Relaxed surfaces of GaMnNi2 (Fm-3m)

Miller indices refer to the conventional cell with roughly a = 5.8 Å. A slab's termination, or an adsorbate's site, needn't be the most stable one. Unless it was free, the lattice is the bulk crystal's, which may come from another functional.

A (110) slab (4 Ga, 4 Mn and 8 Ni atoms, net moment 17.8 μB), relaxed in RPBE:
16
Lattice="4.1483 0 0 0 5.8666 0 0 0 20.5025" pbc="T T F"
Ga 0 0 7.018
Mn 0 2.933 7.059
Ni 2.074 1.386 7.265
Ni 2.074 4.481 7.265
Ni 0 1.455 9.182
Ga 2.074 2.933 9.217
Ni 0 4.412 9.182
Mn 2.074 0 9.275
Mn 0 2.933 11.228
Ga 0 0 11.286
Ni 2.074 1.479 11.321
Ni 2.074 4.388 11.321
Ni 0 1.547 13.237
Ni 0 4.319 13.237
Mn 2.074 0 13.443
Ga 2.074 2.933 13.484

A (110) slab with C added as an adsorbate (1 C, 8 Ga, 8 Mn and 16 Ni atoms, net moment 34.1 μB), relaxed in RPBE with the first 16 atoms held:
33
Lattice="4.1483 5.8666 0 -4.1483 5.8666 0 0 0 20.5025" pbc="T T F"
Ga 0 0 5.768
Mn 0 2.933 5.809
Ga 0 5.867 5.768
Mn 0 8.8 5.809
Ni -2.074 4.481 6.015
Ni 2.074 4.481 6.015
Ni -2.074 7.253 6.015
Ni 2.074 7.253 6.015
Ni 0 1.455 7.932
Ni 0 4.412 7.932
Ni 0 7.321 7.932
Ni 0 10.279 7.932
Ga -2.074 2.933 7.967
Ga 2.074 2.933 7.967
Mn -2.074 5.867 8.025
Mn 2.074 5.867 8.025
Ga 0 0 10.018
Mn 0 2.899 9.981
Ga 0 5.867 10.04
Mn 0 8.834 9.981
Ni -2.055 4.399 10.082
Ni 2.055 4.399 10.082
Ni -2.055 7.334 10.082
Ni 2.055 7.334 10.082
Ni 0 1.439 11.984
Ni 0 10.294 11.984
Ni 0 4.103 12.096
Ni 0 7.63 12.096
Ga -2.074 2.933 12.218
Ga 2.074 2.933 12.218
Mn -1.965 5.867 12.235
Mn 1.965 5.867 12.235
C 0 5.867 12.607

A (110) slab with O added as an adsorbate (8 Ga, 8 Mn, 16 Ni and 1 O atoms, net moment 35.2 μB), relaxed in RPBE with the first 16 atoms held:
33
Lattice="4.1483 5.8666 0 -4.1483 5.8666 0 0 0 20.5025" pbc="T T F"
Ga 0 0 5.768
Mn 0 2.933 5.809
Ga 0 5.867 5.768
Mn 0 8.8 5.809
Ni -2.074 4.481 6.015
Ni 2.074 4.481 6.015
Ni -2.074 7.253 6.015
Ni 2.074 7.253 6.015
Ni 0 1.455 7.932
Ni 0 4.412 7.932
Ni 0 7.321 7.932
Ni 0 10.279 7.932
Ga -2.074 2.933 7.967
Ga 2.074 2.933 7.967
Mn -2.074 5.867 8.025
Mn 2.074 5.867 8.025
Mn -0.011 2.9 9.989
Ga -0.012 5.867 9.994
Ga 4.139 5.867 10.021
Mn -0.011 8.833 9.989
Ni -2.061 4.423 10.084
Ni 2.037 4.426 10.086
Ni -2.061 7.31 10.084
Ni 2.037 7.307 10.086
Ni -0.03 1.443 11.994
Ni -0.03 10.29 11.994
Ni -0.03 4.144 12.052
Ni -0.029 7.589 12.052
Ga 2.044 2.932 12.191
Ga 2.044 8.801 12.191
Mn -1.976 5.867 12.322
Mn 1.919 5.867 12.329
O -0.031 5.867 12.989

A (110) slab (8 Ga, 8 Mn and 16 Ni atoms, net moment 35.7 μB), relaxed in RPBE with the first 16 atoms held:
32
Lattice="4.1483 5.8666 0 -4.1483 5.8666 0 0 0 20.5025" pbc="T T F"
Ga 0 0 5.768
Mn 0 2.933 5.809
Ga 0 5.867 5.768
Mn 0 8.8 5.809
Ni -2.074 4.481 6.015
Ni 2.074 4.481 6.015
Ni -2.074 7.253 6.015
Ni 2.074 7.253 6.015
Ni 0 1.455 7.932
Ni 0 4.412 7.932
Ni 0 7.321 7.932
Ni 0 10.279 7.932
Ga -2.074 2.933 7.967
Ga 2.074 2.933 7.967
Mn -2.074 5.867 8.025
Mn 2.074 5.867 8.025
Mn -0.004 2.932 9.973
Ga -0.004 5.867 10.041
Ga 4.144 5.867 10.039
Mn -0.004 8.801 9.973
Ni -2.077 4.386 10.072
Ni 2.068 4.386 10.072
Ni -2.077 7.347 10.072
Ni 2.068 7.347 10.072
Ni -0.01 1.554 11.986
Ni -0.01 4.31 11.988
Ni -0.01 7.423 11.988
Ni -0.01 10.179 11.986
Ga 2.063 2.933 12.245
Mn -2.084 5.867 12.191
Mn 2.064 5.867 12.191
Ga 2.063 8.8 12.245
